Relaxed structures from a DFT study of an O vacancy near the interface of amorphous Al2O3 on amorphous InGa3Zn2O8

They can include metastable forms and reference structures, such as a clean host or a free molecule. Learned potentials proposed many of the starting structures, and made any amorphous part.

A periodic cell (Al104Ga60In20O315Zn40, charge +1, net moment 1 μB), relaxed in HSE06:
539
Lattice="11 11 0 -11 11 0 0 0 25.3497" pbc="T T T"
O 7.824 9.298 0.218
O -3.16 9.368 0.226
Ga -2.675 14.89 0.216
Ga -2.678 3.996 0.284
O 0.254 9.896 0.261
O 0.243 20.853 0.288
In 2.526 14.865 0.397
O 5.493 7.073 0.504
In 2.405 3.874 0.556
O -5.437 7.19 0.726
Zn -3.464 11.324 0.702
Zn 7.488 11.251 0.703
Zn -7.44 11.665 0.673
Zn 3.568 11.663 0.669
Ga -1.442 9.091 0.93
Ga 5.508 16.23 0.942
Ga -1.452 20.038 0.931
Ga 3.396 7.285 0.984
Ga -5.531 16.181 0.964
Ga 3.403 18.308 0.994
O 3.657 16.439 1.127
O -2.107 16.457 1.123
O 3.615 5.426 1.225
O -2.062 5.51 1.23
In -0.042 6.187 1.249
O 1.489 7.72 1.174
O 5.762 14.14 1.183
O -5.225 14.195 1.223
In -0.063 17.149 1.23
O 1.475 18.68 1.18
O -2.126 2.876 1.647
O -2.032 13.824 1.595
Zn -0.188 2.819 1.733
O 3.26 10.095 1.728
O 0.331 11.967 1.739
O -8.051 13.25 1.72
O 2.95 13.278 1.674
Zn -0.082 13.854 1.668
O 0.28 0.941 1.769
O -7.753 10.105 1.751
Zn -9.594 9.659 1.895
Zn 1.408 9.715 1.879
O 8.941 10.49 2.138
O -2.047 10.552 2.139
O 6.248 11.322 2.208
O -4.748 11.355 2.171
O 0.747 4.424 2.322
O -1.142 7.822 2.335
O -1.159 18.749 2.329
O 0.697 15.466 2.355
Ga -4.984 13.087 2.63
Ga 6.028 13.074 2.61
O 3.933 7.806 2.734
Zn -2.752 17.379 2.744
O -5.036 5.496 2.778
Zn -2.699 6.468 2.819
O -7.111 7.799 2.763
O -5.041 16.53 2.776
O 7.192 7.989 3.01
O -3.799 8.02 3.082
Ga -0.736 11.38 3.141
Ga 10.24 11.317 3.171
Zn -2.434 3.739 3.299
Ga -5.419 7.275 3.3
Zn -2.321 14.649 3.274
Ga 5.586 7.284 3.384
Ga 3.837 9.855 3.437
Ga -7.186 9.858 3.462
In -3.749 10.02 3.469
In 7.261 9.979 3.477
Ga -8.195 12.985 3.499
Ga 2.819 13.005 3.46
O 0.361 9.844 3.594
O 0.345 20.789 3.603
O 0.913 6.707 3.836
O -3.735 13.433 3.939
O -6.367 13.533 3.874
O 4.638 13.535 3.855
Zn -6.25 15.571 3.899
Zn 4.756 15.565 3.908
O 0.932 17.709 3.913
Ga -0.295 8.088 3.963
O 7.24 13.436 3.959
Ga -0.324 19.036 3.965
Ga 1.246 4.799 4.069
O 2.874 11.338 4.129
Ga 1.241 15.804 4.084
O -8.164 11.327 4.169
O -1.005 1.8 4.293
O -2.348 5.277 4.346
Zn 2.765 7.122 4.26
O -1.011 12.836 4.285
O -2.332 16.228 4.288
Zn 2.782 18.12 4.319
O 5.397 9.696 4.384
O -5.611 9.767 4.388
O 1.741 2.945 4.599
O 3.077 5.209 4.645
O 1.747 13.941 4.575
O 3.088 16.194 4.675
O -2.393 10.67 4.941
O 8.619 10.653 4.93
O -8.063 8.898 5.034
O 2.929 8.889 5.001
O -5.874 7.218 5.138
Zn -9.437 10.297 5.129
Zn 1.595 10.336 5.113
O 5.128 7.194 5.186
Ga -2.709 12.513 5.215
Ga 8.298 12.506 5.206
O -0.967 8.028 5.638
Ga 5.487 13.448 5.551
Ga -5.532 13.455 5.572
O -5.104 15.26 5.611
O 5.894 15.257 5.624
O -1.003 19.002 5.64
O 0.496 4.698 5.805
O 0.517 15.685 5.832
Zn -0.314 2.898 5.861
Zn -0.302 13.895 5.875
Ga -6.399 8.848 5.964
Ga 4.567 8.825 5.974
O 6.634 12.13 6.103
O -4.369 12.156 6.121
In -3.216 4.986 6.249
In -3.196 15.971 6.195
Zn 4.791 5.822 6.439
Zn 4.801 16.859 6.404
O -2.264 2.851 6.492
In 2.409 3.861 6.527
O -2.258 13.855 6.497
In 2.442 14.855 6.516
Zn -0.268 6.334 6.587
Zn -0.256 17.329 6.594
In -1.897 9.577 6.7
In 9.119 9.575 6.708
O 0.583 10.306 6.698
O 4.051 13.437 6.732
O -6.963 13.455 6.744
O 0.555 21.288 6.717
O -6.471 10.44 6.989
O 4.522 10.421 6.982
O -3.912 9.18 7.232
O 7.1 9.171 7.241
Ga -4.705 10.819 7.388
Ga 6.291 10.802 7.371
O 0.941 2.474 7.456
O -1.818 5.732 7.489
O 1.3 7.077 7.484
O 0.967 13.469 7.451
O -1.827 16.719 7.463
O 1.311 18.067 7.497
O -4.698 6.023 7.649
O 3.576 5.091 7.732
O 3.63 16.089 7.733
O -4.698 16.986 7.67
O -6.783 8.05 7.782
O 4.209 8.036 7.789
Ga 0.845 8.769 7.787
Zn -9.516 11.6 7.78
Zn 1.512 11.601 7.771
Ga 0.848 19.757 7.812
O -2.136 11.266 8.08
O 8.877 11.265 8.084
Ga -6.562 12.931 8.45
Ga 4.448 12.923 8.443
O -0.896 8.882 8.488
In -2.953 13.214 8.483
In 8.042 13.209 8.474
O -0.895 19.864 8.496
Zn 2.855 6.701 8.685
Ga -7.141 9.789 8.664
Ga 3.859 9.778 8.671
O -4.878 12.177 8.7
O 6.127 12.157 8.687
Zn 2.884 17.706 8.684
In -4.824 7.831 8.778
In 6.176 7.819 8.772
O -8.963 9.541 8.922
O 2.035 9.53 8.915
O -7.855 11.75 8.89
O 3.161 11.734 8.89
Ga 5.447 15.836 8.935
O -3.876 3.991 9.036
Ga -5.514 15.828 8.985
O -3.854 14.982 9.113
Ga 0.368 2.749 9.229
Ga 0.387 13.744 9.223
Zn -2.197 16.118 9.235
Zn -2.214 5.121 9.251
O -1.358 3.216 9.533
O -1.337 14.213 9.518
O -5.52 9.712 9.621
O 5.478 9.695 9.626
O 4.502 14.299 9.649
O 0.263 0.885 9.717
O 0.268 11.88 9.706
O -6.506 14.312 9.653
O 1.61 3.968 9.842
Ga -1.389 10.936 9.778
Ga 9.606 10.94 9.788
O 1.632 14.965 9.828
Ga -1.506 7.926 9.928
Ga -1.514 18.922 9.937
O -6.12 6.301 9.965
O 4.877 6.295 9.973
O -3.224 7.337 9.983
O -3.228 18.324 9.986
O -0.943 6.25 10.376
Zn -9.06 11.077 10.381
Zn 1.934 11.058 10.369
O -0.933 17.247 10.362
O 2.111 6.93 10.629
Zn 6.303 11.24 10.555
Zn -4.698 11.251 10.564
O -2.767 12.006 10.563
O 8.224 12.006 10.565
O 2.13 17.94 10.62
Ga 3.087 3.372 10.829
Ga 3.098 14.36 10.827
O -1.189 9.485 11
O -1.208 20.485 11.004
In 0.76 16.434 11.145
In 0.739 5.43 11.169
O 2.99 9.81 11.346
O -8.004 9.827 11.351
O -8.542 12.786 11.544
O 2.465 12.767 11.529
In -1.857 2.591 11.666
In -1.84 13.592 11.657
Zn -3.148 17.305 11.742
Zn -3.142 6.328 11.75
Ga 4.459 6.364 11.766
Ga 4.463 17.375 11.763
Ga 2.208 8.29 11.9
Ga 2.224 19.299 11.894
O -0.016 3.551 11.99
O -0.002 14.558 11.966
O 3.581 15.678 12.037
O 3.572 4.676 12.052
O -5.654 12.034 12.073
O 5.348 12.036 12.06
O -2.773 15.452 12.147
O -2.768 4.468 12.155
O -4.904 6.921 12.424
O 6.094 6.901 12.428
Zn -7.295 11.17 12.542
Zn 3.711 11.163 12.521
O -0.676 1.12 12.848
Ga 1.106 1.579 12.838
O -0.665 12.115 12.835
Ga 1.121 12.551 12.83
Ga -1.121 9.11 12.853
Ga -1.123 20.101 12.854
O 3.512 7.467 12.97
O -2.478 7.858 12.975
O 0.653 8.329 13.009
O 3.517 18.478 12.976
O -2.477 18.837 12.975
O 0.658 19.337 12.986
O 0.623 5.657 13.29
O 0.677 16.656 13.264
Ga -4.785 12.869 13.418
Ga 6.208 12.887 13.4
Ga 6.765 8.249 13.53
Ga -4.234 8.26 13.546
O -8.995 11.105 13.534
O 2.019 11.08 13.531
O -2.939 13.116 13.619
O 8.05 13.125 13.613
Al 0.069 4.064 13.701
O -4.977 14.677 13.686
O 6.02 14.693 13.683
Al 0.116 15.063 13.675
Al -3.153 4.106 13.84
Zn 4.148 4.15 13.782
O 6.585 10.037 13.773
O -4.407 10.053 13.79
Al -3.138 15.079 13.833
Zn 4.146 15.167 13.773
O 1.309 2.88 14.091
O 1.355 13.871 14.052
Al 0.723 7.061 14.29
Al 0.754 18.065 14.259
O -1.238 10.043 14.435
O 9.75 10.041 14.431
O -1.435 4.03 14.612
Ga -1.51 11.962 14.585
Ga 9.471 11.96 14.586
O -1.398 15.037 14.566
O -3.46 5.626 14.806
Al -7.22 7.517 14.815
Al 3.762 7.489 14.792
O -3.458 16.588 14.812
O 4.246 5.719 15.037
O 4.252 16.73 15.025
O -5.19 7.641 15.1
O 5.812 7.615 15.094
O -7.585 9.319 15.091
O 3.405 9.271 15.106
O -5.443 12.38 15.132
O 5.548 12.383 15.106
Al -8.942 10.5 15.159
Al 2.07 10.482 15.16
O 2.125 6.782 15.267
Al -4.477 10.863 15.322
Al 6.504 10.864 15.297
O 2.136 17.807 15.264
O -0.614 18.31 15.303
O -0.632 7.302 15.357
O 3.34 3.449 15.512
O 3.35 14.452 15.503
Al -5.078 5.82 15.632
Al -5.081 16.803 15.633
Al -2.167 17.517 15.698
Al -2.203 6.527 15.76
Al 1.539 13.531 15.828
O -0.423 1.914 15.911
Al 1.487 2.529 15.861
Al 2.592 5.133 15.908
Al -0.995 9.027 15.946
O -2.881 11.382 15.91
O 8.094 11.395 15.896
O -0.373 12.913 15.872
Al 2.605 16.151 15.886
Al -0.986 20.013 15.929
O 0.744 9.668 16.047
O 2.377 11.974 16.038
O 0.734 20.676 16.04
O 0.895 4.294 16.139
O -2.683 8.255 16.1
O -8.659 11.984 16.055
O 0.918 15.294 16.081
O -2.671 19.234 16.066
Al -6.153 13.721 16.176
Al 4.856 13.724 16.162
Al -1.108 3.583 16.401
Al -1.033 14.597 16.351
O -5.207 9.841 16.53
O 5.779 9.821 16.488
O -5.103 15.143 16.488
O 5.886 15.155 16.48
Al -4.358 8.249 16.745
Al 6.649 8.245 16.686
Al 4.129 9.341 16.738
Al -6.872 9.385 16.727
O -1.928 5.199 16.941
O -2.763 13.892 16.858
O -1.865 16.212 16.882
O -2.821 2.889 16.965
O -6.857 7.679 17.022
O 4.168 7.645 17.084
O -4.225 6.41 17.177
O -4.184 17.389 17.17
Al -3.522 15.439 17.256
Al -3.601 4.437 17.367
Al 8.066 12.222 17.467
Al -2.911 12.256 17.454
O -8.02 10.225 17.643
O 2.996 10.216 17.638
O 2.746 16.331 17.626
O 2.715 5.307 17.652
O -6.605 12.992 17.676
O 4.434 12.98 17.661
O 1.633 2.54 17.818
Al 1.251 9.641 17.776
O 1.68 13.55 17.791
Al 1.23 20.639 17.77
Al -8.222 12.049 17.929
Al 2.815 12.047 17.909
O -0.695 9.148 18.09
O -0.706 20.117 18.097
O -0.592 3.486 18.229
Al 1.247 4.346 18.24
Al 3.001 6.96 18.203
O -0.549 14.482 18.186
Al 1.309 15.355 18.245
Al 2.99 18.002 18.165
O 1.526 18.98 18.232
O 1.549 7.974 18.252
O 6.638 11.629 18.322
O -4.353 11.714 18.333
O 6.95 8.604 18.408
Al 0.015 1.805 18.542
O -4.071 8.583 18.473
O -1.521 11.84 18.466
O 9.453 11.808 18.48
Al 0.056 12.819 18.522
O 0.236 5.774 18.613
O -10.013 11.204 18.595
O 1.011 11.217 18.591
O 0.26 16.763 18.554
Al -1.437 5.101 18.927
Al -3.651 6.877 18.935
Al -0.146 7.492 18.891
Al -1.368 16.066 18.903
Al -3.609 17.956 18.861
Al -0.12 18.456 18.934
O -1.9 6.912 19.038
O -3.229 15.659 18.988
O -3.39 4.82 19.08
O -1.887 17.872 19.056
Al -5.786 12.637 19.229
Al 5.26 12.583 19.209
Al 9.546 10.238 19.338
Al -1.442 10.279 19.341
Al -4.516 10.146 19.372
Al 6.471 10.094 19.374
O 3.543 11.94 19.649
O 4.846 9.319 19.7
O -6.146 9.427 19.704
O -7.498 11.964 19.675
O 3.605 6.675 19.847
O 3.592 17.833 19.795
O 6.14 6.392 20.005
O 1.974 15.272 20.046
O 1.912 4.211 20.096
O -4.9 6.484 20.136
O 6.095 13.932 20.133
O 8.047 10.035 20.221
O -2.946 10.111 20.224
O 0.578 12.915 20.24
O -5.087 14.105 20.191
O 0.517 1.866 20.258
Al -4.357 15.729 20.344
Al -4.708 4.727 20.547
Al -9.955 11.135 20.482
Al 1.071 11.178 20.48
O 0.231 7.668 20.618
O -8.812 9.746 20.589
O 2.202 9.78 20.593
O 5.843 11.476 20.619
O -5.149 11.617 20.632
O -1.087 15.739 20.642
O -1.14 4.805 20.658
Al 5.016 7.767 20.67
Al -5.972 7.876 20.674
Al -7.165 10.5 20.681
Al 3.886 10.48 20.661
O 0.299 18.51 20.659
O -0.481 10.374 20.779
Al 3.055 16.498 20.797
O -0.488 21.293 20.776
Al 2.84 5.489 20.876
Al 1.395 14.064 21.223
Al 1.253 3.032 21.279
Al -0.048 6.066 21.419
O 4.479 15.601 21.382
Al 1.782 8.235 21.543
Al 6.68 12.846 21.48
Al -4.426 12.982 21.53
Al 0.152 16.859 21.496
Al 1.831 19.151 21.537
O 6.369 8.469 21.622
O -4.669 8.642 21.675
O 1.699 6.284 21.909
O -7.321 8.22 21.904
O 3.635 8.162 21.88
Al 7.69 9.511 21.881
Al -3.315 9.636 21.9
O 1.901 17.236 21.912
O 8.358 13.299 22.021
O -2.716 13.388 21.988
O -3.629 15.894 21.974
O -3.671 4.849 22.053
Al -1.919 4.183 22.19
O 2.767 13.467 22.241
Al -1.92 15.247 22.166
O -9.923 11.368 22.275
O 1.09 11.423 22.275
O -8.35 13.494 22.327
O 0.165 3.742 22.432
O 0.429 14.938 22.388
O 3.998 10.928 22.46
O -7.012 10.981 22.47
Al -0.307 10.223 22.596
Al -0.299 21.14 22.595
O -1.171 6.126 22.743
O -1.833 9.107 22.732
Al 4.231 14.387 22.651
O -1.824 20.006 22.71
O 5.712 13.438 22.845
Al -6.978 14.493 22.816
O -1.114 17.018 22.75
O 7.173 11.004 22.865
O -3.846 11.13 22.893
O -5.407 13.665 22.851
O 0.88 8.864 23.04
Al 2.57 11.835 23.03
O 0.893 19.798 23.04
O 5.003 6.199 23.092
Al -8.475 11.822 23.06
Al -4.321 5.758 23.443
O -5.896 6.393 23.414
Al -4.375 16.697 23.38
Al 4.263 7.769 23.456
Al -6.72 7.894 23.501
Al 5.438 10.732 23.509
Al -5.567 10.794 23.529
Al 8.483 12.257 23.472
Al -2.512 12.382 23.46
Al -1.706 18.432 23.543
Al -1.717 7.527 23.571
O 10.006 11.415 23.883
O -0.997 11.513 23.868
O -1.747 3.885 24.044
O -1.677 14.771 23.963
O -3.397 18.051 23.993
Al 0.017 3.908 24.138
O -3.365 7.125 24.068
O 5.413 9.046 24.089
Al 0.09 14.943 24.082
O -5.591 9.153 24.184
O 4.105 14.444 24.413
O 2.921 7.884 24.594
O -6.998 14.503 24.554
O 2.934 18.983 24.639
O -8.894 11.54 24.709
O 2.144 11.544 24.68
Al 1.101 8.373 24.772
Al 5.756 13.524 24.765
Al -5.285 13.638 24.779
O -4.37 15.546 24.79
Al 1.102 19.354 24.783
O -4.327 4.613 24.866
O 5.153 11.793 24.888
O -5.879 11.907 24.862
O 7.557 12.83 24.866
O -3.459 12.94 24.863
O 0.927 5.121 25.012
O -0.68 7.709 24.997
Al 6.625 8.143 25.029
O 0.967 16.133 25.011
O -0.697 18.666 24.985
Al -4.385 8.197 25.081
O 0.572 13.582 25.083
O 0.479 2.555 25.152
Al 0.434 11.746 25.216
Al 0.396 0.713 25.253
